Relaxed crystal structures

BeC7N2 (I-4m2), relaxed in r2SCAN:
{"group": "I-4m2", "cell": {"a": 2.519, "c": 18.368}, "sites": [["Be", "2a", 0, 0, 0], ["N", "4f", 0, 0.5, 0.0584], ["C", "4e", 0, 0, 0.3953], ["C", "4f", 0, 0.5, 0.8469], ["C", "4e", 0, 0, 0.2015], ["C", "2c", 0, 0.5, 0.25]]}

Ge2C (P42/ncm), relaxed in r2SCAN:
{"group": "P4_2/ncm", "origin": 2, "cell": {"a": 4.634, "c": 8.856}, "sites": [["C", "4b", 0.75, 0.25, 0.75], ["Ge", "8i", 0.0665, 0.0665, 0.1287]]}

GeC (R-3m), relaxed in r2SCAN:
{"group": "R-3m", "cell": {"a": 3.226, "c": 16.389}, "sites": [["Ge", "6c", 0, 0, 0.0749], ["C", "6c", 0, 0, 0.452]]}

CuSeCN (P63mc), relaxed in r2SCAN:
{"group": "P6_3mc", "cell": {"a": 4.016, "c": 11.192}, "sites": [["Cu", "2b", "1/3", "2/3", 0], ["C", "2b", "1/3", "2/3", 0.2722], ["N", "2b", "1/3", "2/3", 0.1684], ["Se", "2b", "1/3", "2/3", 0.4351]]}

Ge2C (P42/ncm), relaxed in BEEF-vdW:
{"group": "P4_2/ncm", "origin": 2, "cell": {"a": 4.694, "c": 9.007}, "sites": [["C", "4b", 0.75, 0.25, 0.75], ["Ge", "8i", 0.066, 0.066, 0.1291]]}

GeC4 (I41/a), relaxed in r2SCAN:
{"group": "I4_1/a", "origin": 1, "cell": {"a": 6.259, "c": 4.005}, "sites": [["Ge", "4a", 0, 0, 0], ["C", "16f", 0.2146, 0.1138, 0.2947]]}
